Relaxed structures from a DFT study of Cl2 adsorbed on hydroxylated rutile SnO2(110), with 4.7 terminal OH and 4.7 bridging OH per nm²

They can include metastable forms and reference structures, such as a clean host or a free molecule. Learned potentials proposed many of the starting structures, and made any amorphous part.

A slab (Cl2H24O108Sn48), relaxed in r2SCAN+rVV10 with the first 90 atoms held:
182
Lattice="11.7086 0 0 4.0184 10.9974 0 0 0 32" pbc="T T F"
H 0.828 0.143 5.003
H 3.453 1.976 5.006
H 6.062 3.806 5
H 8.692 5.643 5.003
H 11.317 7.475 5.007
H 13.927 9.304 5.001
O 2.922 1.295 5.444
O 5.537 3.125 5.444
O 8.164 4.962 5.444
O 10.786 6.794 5.445
O 13.402 8.622 5.445
O 4.319 10.459 5.444
H 6.565 1.755 5.693
H 9.187 3.588 5.692
H 11.807 5.422 5.694
H 2.718 7.256 5.695
H 5.341 9.089 5.694
H 7.963 10.921 5.693
O 7.095 1.01 6.107
O 9.716 2.843 6.107
O 12.337 4.676 6.109
O 3.249 6.51 6.108
O 5.871 8.343 6.108
O 8.492 10.176 6.108
O 9.669 0.12 7.24
O 12.29 1.953 7.241
O 3.202 3.786 7.242
O 5.824 5.619 7.24
O 8.445 7.452 7.241
O 11.066 9.284 7.242
Sn 2.659 1.777 7.392
Sn 5.279 3.61 7.392
Sn 7.901 5.443 7.391
Sn 10.522 7.275 7.392
Sn 13.143 9.109 7.392
Sn 4.056 10.942 7.392
Sn 8.5 1.793 7.465
Sn 11.122 3.626 7.466
Sn 2.034 5.459 7.466
Sn 4.655 7.292 7.465
Sn 7.277 9.125 7.465
Sn 9.898 10.958 7.466
O 4.719 1.633 7.638
O 7.339 3.466 7.635
O 9.961 5.299 7.638
O 12.582 7.132 7.638
O 3.494 8.965 7.635
O 6.116 10.798 7.637
O 7.262 0.776 8.745
O 9.883 2.609 8.745
O 12.504 4.442 8.746
O 3.417 6.274 8.745
O 6.038 8.107 8.745
O 8.659 9.94 8.746
O 11.658 0.071 9.449
O 2.571 1.904 9.449
O 5.192 3.738 9.449
O 7.813 5.571 9.449
O 10.434 7.403 9.45
O 13.056 9.236 9.45
Sn 1.314 0.911 10.747
O 5.114 1.058 10.712
Sn 3.936 2.744 10.747
O 7.735 2.891 10.712
Sn 6.556 4.577 10.747
O 10.356 4.724 10.713
Sn 9.178 6.41 10.747
O 12.977 6.557 10.713
Sn 11.799 8.243 10.747
O 3.89 8.39 10.713
Sn 14.42 10.076 10.748
O 6.511 10.223 10.714
Sn 7.173 0.904 10.802
Sn 9.794 2.737 10.802
Sn 12.415 4.57 10.802
Sn 3.328 6.403 10.802
Sn 5.949 8.236 10.802
Sn 8.57 10.069 10.803
O 9.226 0.759 10.857
O 11.847 2.592 10.857
O 2.76 4.425 10.857
O 5.381 6.258 10.858
O 8.002 8.091 10.858
O 10.623 9.924 10.857
O 2.657 1.782 12.054
O 5.278 3.615 12.054
O 7.899 5.448 12.054
O 10.52 7.28 12.055
O 13.141 9.114 12.055
O 4.054 10.947 12.054
O 7.125 0.975 12.848
O 9.744 2.807 12.848
O 12.365 4.641 12.847
O 3.278 6.475 12.847
O 5.9 8.308 12.848
O 8.521 10.139 12.848
O 9.643 0.164 14.047
O 12.262 1.996 14.046
O 3.176 3.832 14.044
O 5.797 5.663 14.043
O 8.416 7.495 14.047
O 11.041 9.329 14.048
Sn 11.695 0.018 14.101
Sn 2.607 1.853 14.099
Sn 5.229 3.685 14.1
Sn 7.849 5.517 14.1
Sn 10.47 7.351 14.099
Sn 13.093 9.184 14.101
Sn 5.846 0.013 14.154
O 4.667 1.699 14.189
Sn 8.467 1.846 14.158
O 7.288 3.53 14.188
Sn 11.086 3.677 14.154
O 9.908 5.364 14.19
Sn 13.708 5.512 14.153
O 12.53 7.197 14.189
Sn 4.622 7.344 14.152
O 3.443 9.03 14.193
Sn 7.241 9.177 14.158
O 6.064 10.863 14.187
O 12.451 4.517 15.449
O 8.61 10.014 15.449
O 7.213 0.848 15.452
O 9.832 2.685 15.456
O 3.363 6.357 15.451
O 5.979 8.184 15.455
O 11.608 0.138 16.16
O 2.519 1.978 16.153
O 5.142 3.814 16.155
O 7.761 5.638 16.157
O 10.387 7.471 16.154
O 13.014 9.305 16.16
O 6.459 10.284 17.244
O 5.067 1.116 17.257
O 7.685 2.951 17.263
O 10.311 4.786 17.276
O 12.928 6.619 17.262
O 3.839 8.445 17.319
Sn 1.285 0.958 17.436
Sn 3.906 2.787 17.432
Sn 6.523 4.623 17.441
Sn 9.145 6.456 17.433
Sn 11.764 8.291 17.431
Sn 14.389 10.126 17.444
Sn 7.124 0.975 17.509
Sn 9.743 2.809 17.518
Sn 12.368 4.637 17.503
Sn 3.279 6.466 17.507
Sn 5.906 8.308 17.515
Sn 8.52 10.14 17.506
O 2.736 4.46 17.643
O 7.983 8.13 17.642
O 9.202 0.799 17.662
O 11.823 2.632 17.665
O 5.351 6.301 17.659
O 10.598 9.963 17.657
O 2.691 1.739 18.79
O 5.312 3.56 18.785
O 7.925 5.417 18.792
O 10.549 7.245 18.792
O 13.159 9.084 18.801
O 4.087 10.91 18.8
H 3.225 0.991 19.201
H 5.843 2.821 19.211
H 8.447 4.678 19.224
H 11.078 6.506 19.212
H 13.671 8.35 19.235
H 4.615 10.176 19.228
O 8.245 10.618 19.45
O 6.87 1.456 19.457
O 9.476 3.29 19.462
O 12.151 5.144 19.454
O 2.921 6.852 19.481
O 5.731 8.844 19.456
H 13.968 6.208 19.793
H 6.354 0.775 19.911
H 8.936 2.616 19.899
H 11.677 4.456 19.941
H 7.669 9.952 19.858
H 5.433 8.116 20.02
Cl 4.761 5.99 20.933
Cl 6.309 5.194 21.987

A slab (Cl2H24O108Sn48), relaxed in r2SCAN+rVV10 with the first 90 atoms held:
182
Lattice="11.7086 0 0 4.0184 10.9974 0 0 0 32" pbc="T T F"
H 0.828 0.143 5.003
H 3.453 1.976 5.006
H 6.062 3.806 5
H 8.692 5.643 5.003
H 11.317 7.475 5.007
H 13.927 9.304 5.001
O 2.922 1.295 5.444
O 5.537 3.125 5.444
O 8.164 4.962 5.444
O 10.786 6.794 5.445
O 13.402 8.622 5.445
O 4.319 10.459 5.444
H 6.565 1.755 5.693
H 9.187 3.588 5.692
H 11.807 5.422 5.694
H 2.718 7.256 5.695
H 5.341 9.089 5.694
H 7.963 10.921 5.693
O 7.095 1.01 6.107
O 9.716 2.843 6.107
O 12.337 4.676 6.109
O 3.249 6.51 6.108
O 5.871 8.343 6.108
O 8.492 10.176 6.108
O 9.669 0.12 7.24
O 12.29 1.953 7.241
O 3.202 3.786 7.242
O 5.824 5.619 7.24
O 8.445 7.452 7.241
O 11.066 9.284 7.242
Sn 2.659 1.777 7.392
Sn 5.279 3.61 7.392
Sn 7.901 5.443 7.391
Sn 10.522 7.275 7.392
Sn 13.143 9.109 7.392
Sn 4.056 10.942 7.392
Sn 8.5 1.793 7.465
Sn 11.122 3.626 7.466
Sn 2.034 5.459 7.466
Sn 4.655 7.292 7.465
Sn 7.277 9.125 7.465
Sn 9.898 10.958 7.466
O 4.719 1.633 7.638
O 7.339 3.466 7.635
O 9.961 5.299 7.638
O 12.582 7.132 7.638
O 3.494 8.965 7.635
O 6.116 10.798 7.637
O 7.262 0.776 8.745
O 9.883 2.609 8.745
O 12.504 4.442 8.746
O 3.417 6.274 8.745
O 6.038 8.107 8.745
O 8.659 9.94 8.746
O 11.658 0.071 9.449
O 2.571 1.904 9.449
O 5.192 3.738 9.449
O 7.813 5.571 9.449
O 10.434 7.403 9.45
O 13.056 9.236 9.45
Sn 1.314 0.911 10.747
O 5.114 1.058 10.712
Sn 3.936 2.744 10.747
O 7.735 2.891 10.712
Sn 6.556 4.577 10.747
O 10.356 4.724 10.713
Sn 9.178 6.41 10.747
O 12.977 6.557 10.713
Sn 11.799 8.243 10.747
O 3.89 8.39 10.713
Sn 14.42 10.076 10.748
O 6.511 10.223 10.714
Sn 7.173 0.904 10.802
Sn 9.794 2.737 10.802
Sn 12.415 4.57 10.802
Sn 3.328 6.403 10.802
Sn 5.949 8.236 10.802
Sn 8.57 10.069 10.803
O 9.226 0.759 10.857
O 11.847 2.592 10.857
O 2.76 4.425 10.857
O 5.381 6.258 10.858
O 8.002 8.091 10.858
O 10.623 9.924 10.857
O 2.657 1.782 12.054
O 5.278 3.615 12.054
O 7.899 5.448 12.054
O 10.52 7.28 12.055
O 13.141 9.114 12.055
O 4.054 10.947 12.054
O 7.124 0.975 12.848
O 9.743 2.807 12.849
O 12.365 4.641 12.848
O 3.277 6.475 12.848
O 5.9 8.308 12.849
O 8.52 10.139 12.849
O 9.643 0.164 14.047
O 12.262 1.996 14.047
O 3.175 3.831 14.045
O 5.796 5.663 14.043
O 8.416 7.495 14.048
O 11.041 9.328 14.049
Sn 11.695 0.018 14.102
Sn 2.607 1.852 14.099
Sn 5.229 3.685 14.101
Sn 7.849 5.517 14.101
Sn 10.47 7.351 14.099
Sn 13.093 9.183 14.102
Sn 5.845 0.013 14.154
O 4.666 1.699 14.189
Sn 8.466 1.845 14.158
O 7.287 3.53 14.188
Sn 11.085 3.677 14.154
O 9.908 5.364 14.191
Sn 13.708 5.512 14.153
O 12.53 7.197 14.19
Sn 4.622 7.343 14.152
O 3.443 9.029 14.194
Sn 7.241 9.177 14.159
O 6.063 10.863 14.187
O 12.45 4.517 15.45
O 7.212 0.848 15.453
O 9.832 2.685 15.457
O 3.363 6.357 15.452
O 5.978 8.183 15.456
O 8.61 10.014 15.45
O 11.607 0.138 16.161
O 2.518 1.977 16.154
O 5.141 3.814 16.156
O 7.761 5.638 16.158
O 10.386 7.47 16.155
O 13.013 9.305 16.161
O 6.459 10.284 17.243
O 5.066 1.116 17.258
O 7.684 2.951 17.264
O 10.31 4.785 17.279
O 12.927 6.619 17.263
O 3.838 8.444 17.321
Sn 1.284 0.958 17.436
Sn 3.905 2.787 17.433
Sn 6.522 4.623 17.442
Sn 9.144 6.456 17.435
Sn 11.763 8.291 17.431
Sn 14.388 10.125 17.445
Sn 7.123 0.974 17.511
Sn 9.743 2.808 17.518
Sn 12.367 4.637 17.503
Sn 3.278 6.466 17.508
Sn 5.905 8.308 17.516
Sn 8.519 10.14 17.507
O 2.734 4.459 17.643
O 7.982 8.129 17.644
O 9.201 0.798 17.662
O 11.822 2.632 17.665
O 5.35 6.301 17.661
O 10.597 9.963 17.658
O 2.69 1.738 18.79
O 5.311 3.562 18.787
O 7.925 5.415 18.793
O 10.549 7.245 18.793
O 13.158 9.084 18.802
O 4.086 10.909 18.8
H 3.224 0.99 19.202
H 5.841 2.822 19.212
H 8.448 4.674 19.224
H 11.077 6.507 19.213
H 13.671 8.35 19.236
H 4.615 10.174 19.228
O 6.869 1.457 19.458
O 9.475 3.287 19.463
O 12.153 5.143 19.455
O 2.921 6.844 19.483
O 5.728 8.847 19.457
O 8.242 10.618 19.451
H 13.963 6.203 19.791
H 6.355 0.774 19.912
H 8.934 2.612 19.899
H 11.679 4.455 19.943
H 7.666 9.951 19.858
H 5.428 8.12 20.021
Cl 4.766 6.026 20.954
Cl 6.322 5.304 22.048

A slab (Cl2H24O108Sn48), relaxed in r2SCAN+rVV10 with the first 90 atoms held:
182
Lattice="11.7086 0 0 4.0184 10.9974 0 0 0 32" pbc="T T F"
H 0.828 0.143 5.003
H 3.453 1.976 5.006
H 6.062 3.806 5
H 8.692 5.643 5.003
H 11.317 7.475 5.007
H 13.927 9.304 5.001
O 2.922 1.295 5.444
O 5.537 3.125 5.444
O 8.164 4.962 5.444
O 10.786 6.794 5.445
O 13.402 8.622 5.445
O 4.319 10.459 5.444
H 6.565 1.755 5.693
H 9.187 3.588 5.692
H 11.807 5.422 5.694
H 2.718 7.256 5.695
H 5.341 9.089 5.694
H 7.963 10.921 5.693
O 7.095 1.01 6.107
O 9.716 2.843 6.107
O 12.337 4.676 6.109
O 3.249 6.51 6.108
O 5.871 8.343 6.108
O 8.492 10.176 6.108
O 9.669 0.12 7.24
O 12.29 1.953 7.241
O 3.202 3.786 7.242
O 5.824 5.619 7.24
O 8.445 7.452 7.241
O 11.066 9.284 7.242
Sn 2.659 1.777 7.392
Sn 5.279 3.61 7.392
Sn 7.901 5.443 7.391
Sn 10.522 7.275 7.392
Sn 13.143 9.109 7.392
Sn 4.056 10.942 7.392
Sn 8.5 1.793 7.465
Sn 11.122 3.626 7.466
Sn 2.034 5.459 7.466
Sn 4.655 7.292 7.465
Sn 7.277 9.125 7.465
Sn 9.898 10.958 7.466
O 4.719 1.633 7.638
O 7.339 3.466 7.635
O 9.961 5.299 7.638
O 12.582 7.132 7.638
O 3.494 8.965 7.635
O 6.116 10.798 7.637
O 7.262 0.776 8.745
O 9.883 2.609 8.745
O 12.504 4.442 8.746
O 3.417 6.274 8.745
O 6.038 8.107 8.745
O 8.659 9.94 8.746
O 11.658 0.071 9.449
O 2.571 1.904 9.449
O 5.192 3.738 9.449
O 7.813 5.571 9.449
O 10.434 7.403 9.45
O 13.056 9.236 9.45
Sn 1.314 0.911 10.747
O 5.114 1.058 10.712
Sn 3.936 2.744 10.747
O 7.735 2.891 10.712
Sn 6.556 4.577 10.747
O 10.356 4.724 10.713
Sn 9.178 6.41 10.747
O 12.977 6.557 10.713
Sn 11.799 8.243 10.747
O 3.89 8.39 10.713
Sn 14.42 10.076 10.748
O 6.511 10.223 10.714
Sn 7.173 0.904 10.802
Sn 9.794 2.737 10.802
Sn 12.415 4.57 10.802
Sn 3.328 6.403 10.802
Sn 5.949 8.236 10.802
Sn 8.57 10.069 10.803
O 9.226 0.759 10.857
O 11.847 2.592 10.857
O 2.76 4.425 10.857
O 5.381 6.258 10.858
O 8.002 8.091 10.858
O 10.623 9.924 10.857
O 2.657 1.782 12.054
O 5.278 3.615 12.054
O 7.899 5.448 12.054
O 10.52 7.28 12.055
O 13.141 9.114 12.055
O 4.054 10.947 12.054
O 7.124 0.976 12.848
O 9.745 2.808 12.848
O 12.365 4.641 12.848
O 3.276 6.475 12.847
O 5.898 8.309 12.847
O 8.52 10.142 12.848
O 9.643 0.165 14.046
O 12.263 1.997 14.046
O 3.176 3.831 14.043
O 5.797 5.664 14.042
O 8.418 7.497 14.043
O 11.038 9.329 14.044
Sn 11.695 0.019 14.101
Sn 2.608 1.853 14.099
Sn 5.229 3.686 14.1
Sn 7.85 5.519 14.099
Sn 10.47 7.351 14.101
Sn 13.091 9.184 14.1
Sn 5.846 0.013 14.156
O 4.667 1.699 14.19
Sn 8.466 1.846 14.155
O 7.287 3.532 14.189
Sn 11.087 3.679 14.156
O 9.909 5.364 14.19
Sn 13.707 5.511 14.156
O 12.529 7.197 14.191
Sn 4.62 7.344 14.152
O 3.442 9.031 14.191
Sn 7.243 9.178 14.153
O 6.063 10.863 14.191
O 5.987 8.182 15.449
O 7.214 0.848 15.453
O 9.832 2.683 15.453
O 12.454 4.514 15.454
O 3.365 6.35 15.451
O 8.607 10.015 15.452
O 11.607 0.145 16.161
O 2.52 1.98 16.154
O 5.141 3.815 16.155
O 7.762 5.646 16.154
O 10.38 7.479 16.158
O 13 9.312 16.156
O 5.064 1.12 17.261
O 7.682 2.951 17.255
O 10.309 4.788 17.262
O 12.925 6.619 17.262
O 3.838 8.453 17.26
O 6.46 10.284 17.265
Sn 1.285 0.962 17.433
Sn 3.906 2.795 17.434
Sn 6.524 4.627 17.436
Sn 9.143 6.459 17.439
Sn 11.764 8.29 17.438
Sn 14.383 10.123 17.434
Sn 7.124 0.976 17.511
Sn 9.74 2.815 17.511
Sn 12.366 4.64 17.514
Sn 3.276 6.475 17.508
Sn 5.9 8.306 17.503
Sn 8.521 10.142 17.51
O 9.206 0.804 17.674
O 11.818 2.63 17.663
O 2.735 4.467 17.657
O 5.354 6.301 17.659
O 7.974 8.134 17.664
O 10.598 9.965 17.662
O 2.689 1.745 18.789
O 5.309 3.577 18.792
O 7.925 5.412 18.79
O 10.55 7.241 18.796
O 13.173 9.074 18.794
O 4.104 10.876 18.8
H 3.216 1.002 19.21
H 5.84 2.831 19.207
H 8.457 4.658 19.201
H 11.08 6.496 19.212
H 13.704 8.328 19.206
H 4.647 10.109 19.187
O 9.45 3.337 19.445
O 6.86 1.462 19.457
O 12.125 5.139 19.459
O 3.018 6.961 19.455
O 5.622 8.799 19.451
O 8.263 10.629 19.457
H 6.332 0.782 19.899
H 8.965 2.644 19.915
H 11.642 4.453 19.942
H 2.485 6.283 19.895
H 5.091 8.121 19.893
H 7.744 9.948 19.907
Cl 11.654 1.446 20.948
Cl 11.614 2.86 22.373

A slab (Cl2H24O108Sn48), relaxed in r2SCAN+rVV10 with the first 90 atoms held:
182
Lattice="11.7086 0 0 4.0184 10.9974 0 0 0 32" pbc="T T F"
H 0.828 0.143 5.003
H 3.453 1.976 5.006
H 6.062 3.806 5
H 8.692 5.643 5.003
H 11.317 7.475 5.007
H 13.927 9.304 5.001
O 2.922 1.295 5.444
O 5.537 3.125 5.444
O 8.164 4.962 5.444
O 10.786 6.794 5.445
O 13.402 8.622 5.445
O 4.319 10.459 5.444
H 6.565 1.755 5.693
H 9.187 3.588 5.692
H 11.807 5.422 5.694
H 2.718 7.256 5.695
H 5.341 9.089 5.694
H 7.963 10.921 5.693
O 7.095 1.01 6.107
O 9.716 2.843 6.107
O 12.337 4.676 6.109
O 3.249 6.51 6.108
O 5.871 8.343 6.108
O 8.492 10.176 6.108
O 9.669 0.12 7.24
O 12.29 1.953 7.241
O 3.202 3.786 7.242
O 5.824 5.619 7.24
O 8.445 7.452 7.241
O 11.066 9.284 7.242
Sn 2.659 1.777 7.392
Sn 5.279 3.61 7.392
Sn 7.901 5.443 7.391
Sn 10.522 7.275 7.392
Sn 13.143 9.109 7.392
Sn 4.056 10.942 7.392
Sn 8.5 1.793 7.465
Sn 11.122 3.626 7.466
Sn 2.034 5.459 7.466
Sn 4.655 7.292 7.465
Sn 7.277 9.125 7.465
Sn 9.898 10.958 7.466
O 4.719 1.633 7.638
O 7.339 3.466 7.635
O 9.961 5.299 7.638
O 12.582 7.132 7.638
O 3.494 8.965 7.635
O 6.116 10.798 7.637
O 7.262 0.776 8.745
O 9.883 2.609 8.745
O 12.504 4.442 8.746
O 3.417 6.274 8.745
O 6.038 8.107 8.745
O 8.659 9.94 8.746
O 11.658 0.071 9.449
O 2.571 1.904 9.449
O 5.192 3.738 9.449
O 7.813 5.571 9.449
O 10.434 7.403 9.45
O 13.056 9.236 9.45
Sn 1.314 0.911 10.747
O 5.114 1.058 10.712
Sn 3.936 2.744 10.747
O 7.735 2.891 10.712
Sn 6.556 4.577 10.747
O 10.356 4.724 10.713
Sn 9.178 6.41 10.747
O 12.977 6.557 10.713
Sn 11.799 8.243 10.747
O 3.89 8.39 10.713
Sn 14.42 10.076 10.748
O 6.511 10.223 10.714
Sn 7.173 0.904 10.802
Sn 9.794 2.737 10.802
Sn 12.415 4.57 10.802
Sn 3.328 6.403 10.802
Sn 5.949 8.236 10.802
Sn 8.57 10.069 10.803
O 9.226 0.759 10.857
O 11.847 2.592 10.857
O 2.76 4.425 10.857
O 5.381 6.258 10.858
O 8.002 8.091 10.858
O 10.623 9.924 10.857
O 2.657 1.782 12.054
O 5.278 3.615 12.054
O 7.899 5.448 12.054
O 10.52 7.28 12.055
O 13.141 9.114 12.055
O 4.054 10.947 12.054
O 7.123 0.976 12.847
O 9.745 2.809 12.848
O 12.366 4.64 12.848
O 3.279 6.474 12.848
O 5.899 8.306 12.848
O 8.52 10.14 12.848
O 9.642 0.165 14.043
O 12.261 1.997 14.047
O 3.177 3.83 14.047
O 5.798 5.663 14.046
O 8.417 7.496 14.047
O 11.039 9.331 14.045
Sn 11.694 0.018 14.101
Sn 2.607 1.852 14.099
Sn 5.23 3.685 14.101
Sn 7.85 5.518 14.101
Sn 10.471 7.351 14.099
Sn 13.092 9.184 14.101
Sn 5.845 0.014 14.153
O 4.667 1.699 14.188
Sn 8.467 1.845 14.152
O 7.288 3.531 14.193
Sn 11.086 3.679 14.158
O 9.908 5.364 14.187
Sn 13.709 5.512 14.153
O 12.53 7.198 14.189
Sn 4.622 7.345 14.157
O 3.443 9.03 14.188
Sn 7.241 9.176 14.154
O 6.063 10.863 14.19
O 12.455 4.515 15.449
O 8.606 10.017 15.449
O 7.208 0.858 15.452
O 9.824 2.685 15.455
O 3.367 6.347 15.452
O 5.987 8.185 15.456
O 11.606 0.14 16.157
O 2.523 1.973 16.154
O 5.15 3.807 16.16
O 7.763 5.638 16.16
O 10.382 7.477 16.153
O 13.005 9.314 16.155
O 10.304 4.786 17.243
O 5.064 1.121 17.262
O 7.684 2.947 17.32
O 12.93 6.616 17.256
O 3.84 8.45 17.264
O 6.466 10.285 17.276
Sn 1.282 0.958 17.434
Sn 3.9 2.793 17.431
Sn 6.525 4.628 17.444
Sn 9.148 6.458 17.436
Sn 11.769 8.287 17.433
Sn 14.386 10.123 17.442
Sn 7.124 0.968 17.507
Sn 9.751 2.81 17.515
Sn 12.365 4.642 17.506
Sn 3.279 6.474 17.509
Sn 5.898 8.308 17.518
Sn 8.523 10.136 17.503
O 11.828 2.631 17.642
O 10.599 9.959 17.643
O 9.195 0.803 17.66
O 2.734 4.465 17.656
O 5.356 6.298 17.662
O 7.978 8.132 17.664
O 2.686 1.747 18.792
O 5.295 3.586 18.801
O 7.932 5.412 18.799
O 10.554 7.238 18.79
O 13.175 9.061 18.786
O 4.08 10.917 18.792
H 3.214 1.008 19.211
H 5.807 2.852 19.236
H 8.46 4.678 19.227
H 11.088 6.49 19.201
H 13.705 8.321 19.211
H 4.602 10.177 19.224
O 12.089 5.12 19.449
O 6.767 1.352 19.482
O 9.576 3.349 19.456
O 3.024 6.956 19.457
O 5.633 8.79 19.462
O 8.306 10.643 19.455
H 6.105 0.709 19.793
H 11.514 4.454 19.857
H 2.507 6.274 19.91
H 5.094 8.116 19.901
H 7.83 9.955 19.941
H 9.278 2.621 20.021
Cl 8.608 0.512 20.945
Cl 14.178 10.742 22.015
